Relaxed surfaces of GaP (Fm-3m)

Miller indices refer to the conventional cell with roughly a = 5.1 Å. A slab's termination, or an adsorbate's site, needn't be the most stable one. Unless it was free, the lattice is the bulk crystal's, which may come from another functional.

A (331) slab (26 Ga and 26 P atoms), relaxed in r2SCAN with the first 22 atoms held:
52
Lattice="3.6189 0 0 0 15.7746 0 0 0 29.2038" pbc="T T F"
P 1.809 6.227 11.667
P 0 14.114 11.667
Ga 1.809 3.736 12.254
Ga 0 11.623 12.254
P 1.809 1.245 12.841
P 0 9.133 12.841
Ga 0 6.642 13.428
Ga 1.809 14.529 13.428
P 0 4.151 14.015
P 1.809 12.038 14.015
Ga 0 1.66 14.602
Ga 1.809 9.548 14.602
P 1.809 7.057 15.189
P 0 14.944 15.189
Ga 1.809 4.566 15.776
Ga 0 12.454 15.776
P 1.809 2.076 16.363
P 0 9.963 16.363
Ga 0 7.472 16.95
Ga 1.809 15.359 16.95
P 0 4.981 17.537
P 1.809 12.869 17.537
P 0 2.941 6.385
Ga 1.809 4.189 6.969
P 0 9.364 6.957
Ga 1.809 8.196 7.583
P 0 13.098 7.725
P 1.809 6.012 8.381
Ga 0 2 8.548
Ga 1.809 14.183 8.483
Ga 0 10.971 8.711
P 1.809 0.601 9.201
Ga 0 5.613 9.892
P 1.809 10.714 10.226
P 0 3.364 10.551
Ga 0 0.685 11.176
Ga 1.809 8.648 11.345
Ga 1.809 10.448 17.859
Ga 0 2.636 18.028
P 0 15.731 18.653
P 1.809 8.381 18.978
Ga 0 13.483 19.311
P 1.809 2.72 20.003
Ga 0 8.125 20.493
Ga 0 1.321 20.656
Ga 1.809 4.913 20.72
P 1.809 13.084 20.822
P 0 5.998 21.479
Ga 1.809 10.9 21.62
P 0 9.732 22.247
Ga 1.809 14.906 22.235
P 0 0.38 22.819

A (331) slab (13 Ga and 13 P atoms), relaxed in r2SCAN with the first 10 atoms held:
26
Lattice="3.6189 0 0 1.8095 7.8873 0 0 0 28.6167" pbc="T T F"
P 1.809 6.227 11.667
Ga 1.809 3.736 12.254
P 1.809 1.245 12.841
Ga 3.619 6.642 13.428
P 3.619 4.151 14.015
Ga 3.619 1.66 14.602
P 1.809 7.057 15.189
Ga 1.809 4.566 15.776
P 1.809 2.076 16.363
Ga 3.619 7.472 16.95
P 0.845 0.469 6.595
Ga 2.637 1.833 6.943
P 2.449 4.078 7.1
Ga 4.251 4.143 8.548
Ga 2.726 7.35 8.604
P 4.573 6.328 9.611
P 3.727 3.154 10.617
Ga 3.644 0.874 11.361
P 3.08 5.021 17.797
Ga 3.626 2.622 17.859
P 0.258 0.747 19.394
Ga 2.242 6.092 19.731
Ga 2.077 1.081 20.796
P 4.059 6.165 21.195
Ga 3.938 3.948 21.844
P 2.124 2.706 22.435
